Crystal record: ScCr4C4 (I4/m)

This crystal was derived from YCr4C4 (I4/m; itself a constructed crystal) by replacing Y by Sc.

We optimised the atoms and lattice with plane-wave PBEsol in VASP, keeping the symmetry. For comparison we relaxed it with the machine-learned potential SevenNet-0 and r2SCAN (VASP).

Computing times, on virtual CPUs of a shared Intel Xeon server
Method | k-points | One run
PBEsol (VASP) | 10×10×10 | not given
r2SCAN (VASP) | 10×10×10 | not given
SevenNet-0 | n/a | under 1 s on 1 CPU
PBEsol+DMFT (w2dynamics) | 12×12×12 | 12 min on 8 CPUs
One run is the wall time to compute the 9-atom cell from scratch, at fixed geometry with those k-points, plus any analysis of its bands, orbitals and charges, which differs between methods. DMFT's k-points and times are for primitive cells, which can have fewer atoms, and one run covers its bands and all the iterations of its loop.

The properties listed below are for a state with no moment on Cr. The formation energy's elemental references include diamond-cubic C. The density of states is a broadened average over interpolated bands, and can be 20% or more from the value at the Fermi level itself.

data_ScCr4C4
_symmetry_space_group_name_H-M 'I4/m'
_symmetry_Int_Tables_number 87
_cell_length_a 7.697
_cell_length_b 7.697
_cell_length_c 3.015
_cell_angle_alpha 90
_cell_angle_beta 90
_cell_angle_gamma 90
loop_
_atom_site_label
_atom_site_fract_x
_atom_site_fract_y
_atom_site_fract_z
C1 0.4034 0.266 0
Cr1 0.1811 0.3679 0
Sc1 0 0 0

Property | PBEsol | SevenNet-0 | r2SCAN
Formation energy (eV/atom) | −0.262 | −0.336 | −0.152
Volume per atom (Å³) | 9.92 | 10.17 | 10.26
Bulk modulus (GPa) | n/a | 153 | n/a
Density of states at E_F (states/eV per atom) | 0.76 | n/a | 0.74

It has no band gap in PBEsol, and the states at the Fermi level are mainly Cr d. Dynamical mean-field theory (PBEsol+DMFT in w2dynamics; U = 4.5 eV and J = 0.7 eV on Cr d) describes the paramagnet at 600 K. Such results depend on U and J. The paramagnet is a Fermi liquid. It has a mass enhancement of 1.2 and no large unscreened d moment.

At 0 K, SevenNet-0 finds no imaginary vibration in a supercell of 72 atoms.